Relaxed crystal structures

Li3CrO3F (Pm-3m), relaxed in r2SCAN+U:
{"group": "Pm-3m", "cell": {"a": 3.92}, "sites": [["Cr", "1a", 0, 0, 0], ["O", "3d", 0.5, 0, 0], ["Li", "3c", 0, 0.5, 0.5], ["F", "1b", 0.5, 0.5, 0.5]]}

Li3CrO3F (Pmmm), relaxed in r2SCAN+U:
{"group": "Pmmm", "cell": {"a": 2.866, "b": 5.85, "c": 3.822}, "sites": [["Cr", "1a", 0, 0, 0], ["Li", "1e", 0, 0.5, 0], ["Li", "2p", 0.5, 0.2628, 0.5], ["O", "2o", 0.5, 0.223, 0], ["O", "1c", 0, 0, 0.5], ["F", "1g", 0, 0.5, 0.5]]}

Li3MnO3F (Pmmm), relaxed in r2SCAN+U:
{"group": "Pmmm", "cell": {"a": 2.834, "b": 5.823, "c": 3.854}, "sites": [["Mn", "1a", 0, 0, 0], ["Li", "1e", 0, 0.5, 0], ["Li", "2p", 0.5, 0.2541, 0.5], ["O", "2o", 0.5, 0.2203, 0], ["O", "1c", 0, 0, 0.5], ["F", "1g", 0, 0.5, 0.5]]}

Li3CrO3F (P2/m), relaxed in r2SCAN+U:
{"group": "P2/m", "cell": {"a": 2.847, "b": 3.861, "c": 5.836, "beta": 91.02}, "sites": [["Cr", "1a", 0, 0, 0], ["Li", "1c", 0, 0, 0.5], ["Li", "2n", 0.495, 0.5, 0.2591], ["O", "2m", 0.4863, 0, 0.2233], ["O", "1b", 0, 0.5, 0], ["F", "1f", 0, 0.5, 0.5]]}

Li2CrO2F (P-3m1), relaxed in r2SCAN+U:
{"group": "P-3m1", "cell": {"a": 2.887, "c": 14.175}, "sites": [["Li", "1a", 0, 0, 0], ["O", "2d", "1/3", "2/3", 0.0923], ["Cr", "2d", "2/3", "1/3", 0.1694], ["O", "2c", 0, 0, 0.2466], ["Li", "2d", "1/3", "2/3", 0.3393], ["F", "2d", "2/3", "1/3", 0.4195], ["Li", "1b", 0, 0, 0.5]]}

Li2CrO2F (P63/mmc), relaxed in r2SCAN+U:
{"group": "P6_3/mmc", "cell": {"a": 2.876, "c": 14.401}, "sites": [["Cr", "2a", 0, 0, 0], ["O", "4f", "1/3", "2/3", 0.0763], ["Li", "4f", "2/3", "1/3", 0.1672], ["F", "2b", 0, 0, 0.25]]}
